Relaxed structures: Pnma Ir2Si(010) on F-43m HoNiSb(110)

2 cells of Ir2Si(010) on 3 of HoNiSb(110), with [001] along [1-1-2]; the film is strained by +3.2% and +0.5% in the plane and −1.5% along its normal. The learned potential PET-MAD placed the film on the substrate, for up to three pairs of terminations. DFT then relaxed up to 6 Å on each side of the interface, with the rest of the substrate held and the rest of the film rigid, and the same atoms of each slab alone.

The interface (30 Ho, 48 Ir, 30 Ni, 30 Sb and 24 Si atoms), relaxed in r2SCAN+rVV10:
162
Lattice="4.4356 6.2729 0 -8.8712 6.2729 0 0 0 46.08" pbc="T T F"
Sb -6.654 6.335 6.899
Sb -2.218 6.335 6.899
Sb 2.218 6.336 6.899
Ho -2.221 3.187 6.955
Ho 2.215 3.186 6.955
Ho -2.221 9.46 6.955
Ni -0.004 1.501 7.15
Ni -4.439 7.774 7.15
Ni -0.004 7.774 7.15
Sb -4.438 3.149 9.194
Sb -0.002 3.149 9.194
Ni -2.218 4.68 9.213
Ni 2.217 4.68 9.213
Ho -4.435 6.272 9.219
Ho 0 6.272 9.219
Ho 4.436 6.272 9.219
Sb -4.438 9.422 9.194
Ni -2.218 10.953 9.213
Ni 0 1.568 11.453
Ho -2.218 3.136 11.453
Ho 2.218 3.136 11.453
Sb -6.653 6.273 11.453
Sb -2.218 6.273 11.453
Sb 2.218 6.273 11.453
Ni -4.436 7.841 11.453
Ni 0 7.841 11.453
Ho -2.218 9.409 11.453
Ho 0 0 13.671
Sb -4.436 3.136 13.671
Sb 0 3.136 13.671
Ni -6.653 4.705 13.671
Ni -2.218 4.705 13.671
Ni 2.218 4.705 13.671
Ho -4.436 6.273 13.671
Ho 0 6.273 13.671
Sb -4.436 9.409 13.671
Ni 0 1.568 15.889
Ho -2.218 3.136 15.889
Ho 2.218 3.137 15.889
Sb -6.653 6.273 15.889
Sb -2.218 6.273 15.889
Sb 2.218 6.273 15.889
Ni -4.436 7.841 15.889
Ni 0 7.841 15.889
Ho -2.218 9.409 15.889
Ho 0 0 18.107
Sb -4.436 3.136 18.107
Sb 0 3.136 18.107
Ni -6.653 4.705 18.107
Ni -2.218 4.705 18.107
Ni 2.218 4.705 18.107
Ho -4.436 6.273 18.107
Ho 0 6.273 18.107
Sb -4.436 9.409 18.107
Ni 0 1.568 20.325
Ho -2.218 3.136 20.325
Ho 2.218 3.137 20.325
Sb -6.653 6.273 20.325
Sb -2.218 6.273 20.325
Sb 2.218 6.273 20.325
Ni -4.436 7.841 20.325
Ni 0 7.841 20.325
Ho -2.218 9.409 20.325
Ho 0.007 6.246 22.537
Ho -4.429 6.255 22.512
Ho 4.412 6.251 22.52
Ni -2.216 10.95 22.52
Sb -0.004 3.117 22.555
Ni -2.218 4.684 22.556
Ni 2.214 4.675 22.551
Sb -4.43 9.391 22.566
Sb -0.011 9.385 22.557
Sb -6.666 6.326 24.615
Ni -0.014 1.543 24.744
Ni -4.431 7.818 24.745
Ni 0.003 7.782 24.734
Ho -2.218 3.116 24.768
Ho 2.2 3.164 24.808
Sb -2.25 6.276 24.754
Sb 2.233 6.256 24.792
Ho -2.209 9.437 24.836
Sb -0.044 2.874 26.989
Ho -4.645 6.022 26.958
Ho -0.102 6.135 27.003
Sb -4.491 9.149 27.01
Sb 0.106 9.145 26.963
Ho -4.177 12.231 27.006
Ni -2.21 4.273 27.48
Ni 2.08 4.276 27.524
Ni -2.044 10.155 27.562
Ir 0.209 1.464 29.228
Ir -2.475 2.274 29.184
Ir -0.878 8.054 29.222
Ir -0.117 4.345 29.304
Ir -4.175 4.605 29.297
Ir -6.844 5.64 29.34
Si -2.049 5.894 29.253
Si 1.689 6.138 29.318
Ir -4.692 7.663 29.306
Si -6.623 9.027 29.298
Si -2.871 9.357 29.456
Ir -5.16 11.229 29.451
Si 0.575 8.834 31.146
Si -4.819 6.001 31.189
Ir 0.076 6.346 31.215
Ir -2.635 7.285 31.217
Si -0.415 2.866 31.264
Ir 1.81 4.098 31.272
Ir -2.196 4.466 31.273
Ir 2.891 6.968 31.29
Ir -6.653 7.579 31.302
Ir -1.507 10.063 31.319
Si -3.862 12.037 31.314
Ir -4.346 9.505 31.361
Ir 0.276 1.526 33.229
Ir -2.415 2.451 33.188
Ir -0.128 4.369 33.238
Ir -4.146 4.658 33.218
Ir -6.82 5.572 33.243
Si -1.975 5.954 33.194
Si 1.524 6.225 33.207
Ir -4.543 7.472 33.231
Ir -0.754 8.101 33.21
Si -6.37 9.087 33.242
Si -2.857 9.304 33.243
Ir -5.231 11.292 33.253
Si -0.341 2.842 35.166
Ir 1.848 4.175 35.195
Ir -2.209 4.482 35.175
Si -4.777 5.979 35.166
Ir 0.055 6.345 35.196
Ir 2.846 6.928 35.18
Ir -2.588 7.312 35.195
Ir -6.644 7.618 35.175
Si 0.584 8.851 35.167
Ir -4.381 9.482 35.196
Ir -1.59 10.065 35.18
Si -3.852 11.988 35.167
Ir 0.237 1.465 37.117
Ir -2.361 2.495 37.121
Ir -0.14 4.274 37.097
Ir -4.198 4.601 37.117
Ir -6.797 5.632 37.121
Ir -4.575 7.41 37.097
Ir -0.698 8.188 37.096
Ir -5.133 11.324 37.096
Si -1.96 5.924 37.155
Si 1.571 6.214 37.158
Si -6.396 9.06 37.155
Si -2.865 9.351 37.158
Ir 1.846 4.136 38.987
Ir -2.178 4.442 39.028
Ir 0.088 6.359 38.987
Ir 2.901 6.916 39.028
Ir -2.589 7.272 38.987
Ir -6.614 7.578 39.028
Ir -4.348 9.495 38.987
Ir -1.534 10.052 39.028
Si -0.257 2.876 39.116
Si -4.693 6.012 39.116
Si 0.575 8.762 39.116
Si -3.86 11.899 39.116

The strained slab of Pnma Ir2Si(010) alone (48 Ir and 24 Si atoms), relaxed in r2SCAN+rVV10:
72
Lattice="4.4356 6.2729 0 -8.8712 6.2729 0 0 0 23.04" pbc="T T F"
Si -2.092 5.847 6.598
Si 1.553 6.3 6.597
Si -6.534 8.983 6.598
Si -2.884 9.436 6.598
Ir 0.222 1.506 6.727
Ir -2.455 2.424 6.726
Ir -0.202 4.323 6.702
Ir -4.211 4.646 6.727
Ir -6.891 5.56 6.726
Ir -4.641 7.463 6.702
Ir -0.819 8.159 6.7
Ir -5.253 11.295 6.701
Si -0.423 2.829 8.574
Ir 1.841 4.138 8.561
Ir -2.215 4.478 8.642
Si -4.859 5.967 8.573
Ir 0.04 6.296 8.56
Ir 2.802 6.869 8.641
Ir -2.596 7.274 8.56
Ir -6.652 7.614 8.642
Si 0.518 8.866 8.573
Ir -4.396 9.433 8.562
Ir -1.633 10.006 8.641
Si -3.918 12.002 8.573
Ir 0.248 1.488 10.531
Ir -2.428 2.405 10.531
Ir -0.123 4.313 10.538
Ir -4.187 4.624 10.531
Ir -6.864 5.541 10.531
Si -1.975 5.934 10.547
Si 1.51 6.159 10.548
Ir -4.559 7.449 10.538
Ir -0.779 8.09 10.538
Si -6.411 9.071 10.547
Si -2.925 9.295 10.548
Ir -5.215 11.227 10.539
Si -0.36 2.805 12.484
Ir 1.829 4.138 12.512
Ir -2.228 4.444 12.493
Si -4.795 5.941 12.484
Ir 0.036 6.308 12.514
Ir 2.827 6.891 12.498
Ir -2.607 7.275 12.512
Ir -6.663 7.581 12.493
Si 0.565 8.814 12.484
Ir -4.4 9.444 12.514
Ir -1.609 10.027 12.498
Si -3.871 11.95 12.484
Ir 0.219 1.428 14.434
Ir -2.38 2.458 14.439
Ir -0.159 4.236 14.415
Ir -4.217 4.564 14.434
Ir -6.816 5.595 14.439
Ir -4.594 7.373 14.415
Ir -0.717 8.151 14.414
Ir -5.152 11.287 14.414
Si -1.979 5.887 14.472
Si 1.552 6.177 14.475
Si -6.415 9.023 14.472
Si -2.883 9.314 14.475
Ir 1.827 4.098 16.304
Ir -2.197 4.405 16.345
Ir 0.069 6.322 16.305
Ir 2.883 6.878 16.346
Ir -2.608 7.235 16.304
Ir -6.633 7.541 16.345
Ir -4.367 9.458 16.305
Ir -1.553 10.015 16.346
Si -0.276 2.838 16.433
Si -4.712 5.975 16.433
Si 0.557 8.725 16.433
Si -3.879 11.861 16.433
